Relaxed structures: Pm-3m SrZrO3(110) on Fd-3m Ca2Ta2O7(110)

3 cells of SrZrO3(110) on 1 of Ca2Ta2O7(110), with [1-11] along [1-10]; the film is strained by +2.7% and +2.7% in the plane and −1.8% along its normal. The learned potential PET-MAD placed the film on the substrate, for up to three pairs of terminations. DFT then relaxed up to 6 Å on each side of the interface, with the rest of the substrate held and the rest of the film rigid, and the same atoms of each slab alone.

The interface (20 Ca, 133 O, 21 Sr, 20 Ta and 21 Zr atoms), relaxed in r2SCAN+rVV10:
215
Lattice="7.3624 0 0 0 10.412 0 0 0 53.76" pbc="T T F"
O 1.496 2.85 7.304
O 5.858 2.854 7.307
Ta 7.36 3.796 7.803
Ca 3.674 3.957 7.813
O 1.374 5.404 8.062
O 5.997 5.409 8.061
O 3.683 6.171 9.221
Ca 1.878 1.303 9.425
Ca 5.479 1.301 9.428
O 0.001 7.269 9.53
O 3.678 2.781 9.571
O 7.361 3.283 9.603
Ta 1.757 6.418 9.616
Ta 5.605 6.418 9.617
O 3.68 10.106 9.56
O 7.361 0.306 9.755
O 2.258 7.916 10.771
O 5.108 7.92 10.772
O 1.47 5.216 11
O 5.891 5.217 11.001
Ta 3.681 9.238 11.178
Ca 0 9.182 11.31
Ta 0 3.818 11.476
Ca 3.681 3.782 11.533
O 2.255 0.044 11.838
O 5.104 0.046 11.84
O 1.455 2.666 11.822
O 5.905 2.667 11.821
O 0 0.595 13.234
Ta 1.841 1.302 13.234
Ta 5.522 1.302 13.234
O 3.681 2.008 13.234
O 0 4.611 13.234
O 3.681 5.206 13.234
Ca 1.841 6.508 13.234
Ca 5.522 6.508 13.234
O 0 7.809 13.234
O 3.681 8.404 13.234
O 2.261 0 14.654
O 5.101 0 14.654
O 1.42 2.603 14.654
O 5.943 2.603 14.654
Ta 0 3.905 15.075
Ca 3.681 3.905 15.075
Ca 0 9.111 15.075
Ta 3.681 9.111 15.075
O 1.42 5.206 15.496
O 5.943 5.206 15.496
O 2.261 7.809 15.496
O 5.101 7.809 15.496
O 0 0 16.916
Ca 1.841 1.302 16.916
Ca 5.522 1.302 16.916
O 3.681 2.603 16.916
O 0 3.198 16.916
O 3.681 5.801 16.916
Ta 1.841 6.508 16.916
Ta 5.522 6.508 16.916
O 0 7.214 16.916
O 3.681 9.817 16.916
O 1.42 5.206 18.335
O 5.943 5.206 18.335
O 2.261 7.809 18.335
O 5.101 7.809 18.335
Ta 0 3.905 18.756
Ca 3.681 3.905 18.756
Ca 0 9.111 18.756
Ta 3.681 9.111 18.756
O 2.261 0 19.177
O 5.101 0 19.177
O 1.42 2.603 19.177
O 5.943 2.603 19.177
Ca 5.504 6.607 20.505
O 7.353 0.612 20.596
Ta 1.844 1.257 20.557
Ta 5.508 1.256 20.587
O 3.671 2.015 20.562
O 7.351 4.699 20.581
O 3.704 5.254 20.559
Ca 1.901 6.645 20.592
O 3.704 8.48 20.607
O 7.356 7.879 20.654
O 5.929 2.696 21.918
O 2.205 0.049 22.023
O 5.09 0.067 22.046
O 1.42 2.647 21.953
Ca 3.702 3.75 22.201
Ta 7.36 3.84 22.352
Ca 7.332 9.196 22.546
O 1.531 5.258 22.746
Ta 3.655 9.25 22.685
O 5.886 5.253 22.917
O 2.295 7.857 22.893
O 5.17 8.019 23.124
O 3.651 2.643 24.112
Ca 1.778 1.405 24.166
O 0.111 3.343 24.173
Ta 1.807 6.411 24.156
Ta 5.668 6.513 24.245
O 0.094 7.308 24.305
O 3.48 10.014 24.331
O 7.335 0.06 24.439
O 3.729 6.313 24.623
Ca 5.29 1.102 24.79
O 1.527 5.122 25.511
Ca 3.89 4.132 25.652
O 6.036 5.586 25.884
Ta 0.083 3.777 26.128
O 5.79 2.941 26.229
O 1.148 2.26 26.495
Sr 0.158 9.692 26.686
O 5.279 0.11 26.964
O 0.749 7.382 27.266
O 3.271 3.888 27.66
O 0.255 4.407 27.956
O 5.196 7.794 28.228
Zr 6.73 6.444 28.257
Zr 1.93 2.681 28.513
Sr 2.92 6.262 28.508
Zr 4.31 9.725 28.482
Sr 5.347 2.714 28.599
O 3.148 1.11 28.799
O 5.244 5.172 29.542
O 2.783 8.638 29.489
O 0.234 1.915 29.563
O 0.339 6.816 29.98
O 5.386 10.256 30.003
O 2.509 3.706 30.141
Zr 6.751 1.007 31.194
O 5.283 2.668 31.223
Zr 4.191 4.557 31.197
Zr 1.761 8.043 31.162
O 3.008 6.302 31.265
Sr 3.189 1.15 31.411
Sr 0.573 4.634 31.358
Sr 5.6 8.027 31.359
O 0.516 9.691 31.428
O 5.442 0.179 32.652
O 0.534 1.915 32.652
O 2.988 3.65 32.652
O 5.442 5.385 32.652
O 0.534 7.121 32.652
O 2.988 8.856 32.652
O 2.988 1.047 34.089
Zr 1.761 2.782 34.089
Sr 5.442 2.782 34.089
O 0.534 4.518 34.089
Sr 2.988 6.253 34.089
Zr 6.669 6.253 34.089
O 5.442 7.988 34.089
Sr 0.534 9.724 34.089
Zr 4.215 9.724 34.089
O 5.442 0.179 35.526
O 0.534 1.915 35.526
O 2.988 3.65 35.526
O 5.442 5.385 35.526
O 0.534 7.121 35.526
O 2.988 8.856 35.526
Sr 2.988 1.047 36.963
Zr 6.669 1.047 36.963
O 5.442 2.782 36.963
Sr 0.534 4.518 36.963
Zr 4.215 4.518 36.963
O 2.988 6.253 36.963
Zr 1.761 7.988 36.963
Sr 5.442 7.988 36.963
O 0.534 9.724 36.963
O 5.442 0.179 38.401
O 0.534 1.915 38.401
O 2.988 3.65 38.401
O 5.442 5.385 38.401
O 0.534 7.121 38.401
O 2.988 8.856 38.401
O 2.988 1.047 39.838
Zr 1.761 2.782 39.838
Sr 5.442 2.782 39.838
O 0.534 4.518 39.838
Sr 2.988 6.253 39.838
Zr 6.669 6.253 39.838
O 5.442 7.988 39.838
Sr 0.534 9.724 39.838
Zr 4.215 9.724 39.838
O 5.442 0.179 41.275
O 0.534 1.915 41.275
O 2.988 3.65 41.275
O 5.442 5.385 41.275
O 0.534 7.121 41.275
O 2.988 8.856 41.275
Sr 3.162 1.163 42.596
Sr 0.707 4.634 42.596
Sr 5.616 8.105 42.596
O 5.351 2.716 42.721
O 2.897 6.187 42.721
O 0.443 9.658 42.721
Zr 6.696 1.061 42.753
Zr 4.242 4.532 42.753
Zr 1.788 8.003 42.753
O 2.658 3.414 43.787
O 0.204 6.885 43.787
O 5.113 10.356 43.787
O 0.212 1.686 44.465
O 5.12 5.156 44.465
O 2.666 8.627 44.465
Zr 1.921 2.889 45.513
Zr 6.83 6.36 45.513
Zr 4.375 9.831 45.513
O 2.804 0.914 45.57
Sr 5.517 2.829 45.588
O 0.349 4.385 45.57
Sr 3.063 6.3 45.588
O 5.258 7.856 45.57
Sr 0.609 9.77 45.588
O 5.73 0.38 46.464
O 3.276 3.851 46.464
O 0.822 7.322 46.464

The strained slab of Pm-3m SrZrO3(110) alone (63 O, 21 Sr and 21 Zr atoms), relaxed in r2SCAN+rVV10:
105
Lattice="7.3624 0 0 0 10.412 0 0 0 33.6" pbc="T T F"
O 5.692 0.366 7.3
O 3.238 3.837 7.3
O 0.784 7.307 7.3
O 2.774 0.906 8.207
Sr 5.484 2.823 8.179
O 0.32 4.376 8.205
Sr 3.029 6.294 8.179
O 5.229 7.848 8.208
Sr 0.575 9.764 8.179
Zr 1.886 2.881 8.258
Zr 6.794 6.352 8.258
Zr 4.34 9.823 8.258
O 0.19 1.681 9.303
O 5.098 5.152 9.303
O 2.644 8.622 9.303
O 2.637 3.413 9.975
O 0.184 6.882 9.975
O 5.091 10.354 9.975
Zr 6.668 1.057 11.016
O 5.33 2.713 11.034
Zr 4.214 4.528 11.016
O 2.876 6.184 11.035
Zr 1.76 7.998 11.016
O 0.421 9.654 11.033
Sr 3.128 1.158 11.166
Sr 0.673 4.627 11.166
Sr 5.582 8.098 11.166
O 5.415 0.17 12.49
O 0.507 1.905 12.49
O 2.961 3.641 12.49
O 5.415 5.376 12.49
O 0.507 7.111 12.49
O 2.961 8.847 12.49
O 2.961 1.038 13.927
Zr 1.734 2.773 13.927
Sr 5.415 2.773 13.927
O 0.507 4.508 13.927
Sr 2.961 6.244 13.927
Zr 6.642 6.244 13.927
O 5.415 7.979 13.927
Sr 0.507 9.714 13.927
Zr 4.188 9.714 13.927
O 5.415 0.17 15.364
O 0.507 1.905 15.364
O 2.961 3.641 15.364
O 5.415 5.376 15.364
O 0.507 7.111 15.364
O 2.961 8.847 15.364
Sr 2.961 1.038 16.801
Zr 6.642 1.038 16.801
O 5.415 2.773 16.801
Sr 0.507 4.508 16.801
Zr 4.188 4.508 16.801
O 2.961 6.244 16.801
Zr 1.734 7.979 16.801
Sr 5.415 7.979 16.801
O 0.507 9.714 16.801
O 5.415 0.17 18.239
O 0.507 1.905 18.239
O 2.961 3.641 18.239
O 5.415 5.376 18.239
O 0.507 7.111 18.239
O 2.961 8.847 18.239
O 2.961 1.038 19.676
Zr 1.734 2.773 19.676
Sr 5.415 2.773 19.676
O 0.507 4.508 19.676
Sr 2.961 6.244 19.676
Zr 6.642 6.244 19.676
O 5.415 7.979 19.676
Sr 0.507 9.714 19.676
Zr 4.188 9.714 19.676
O 5.415 0.17 21.113
O 0.507 1.905 21.113
O 2.961 3.641 21.113
O 5.415 5.376 21.113
O 0.507 7.111 21.113
O 2.961 8.847 21.113
Sr 3.135 1.154 22.434
Sr 0.68 4.625 22.434
Sr 5.589 8.095 22.434
Zr 6.669 1.052 22.591
O 5.324 2.707 22.559
Zr 4.215 4.522 22.591
O 2.87 6.177 22.559
Zr 1.761 7.993 22.591
O 0.416 9.648 22.559
O 2.631 3.405 23.625
O 0.177 6.875 23.625
O 5.085 10.346 23.625
O 0.185 1.676 24.303
O 5.093 5.147 24.303
O 2.639 8.618 24.303
O 2.777 0.905 25.408
Sr 5.49 2.82 25.426
Zr 1.894 2.88 25.351
O 0.322 4.376 25.408
Sr 3.036 6.29 25.426
Zr 6.803 6.35 25.351
O 5.231 7.846 25.408
Sr 0.582 9.761 25.426
Zr 4.348 9.821 25.351
O 5.703 0.371 26.302
O 3.249 3.841 26.302
O 0.795 7.312 26.302
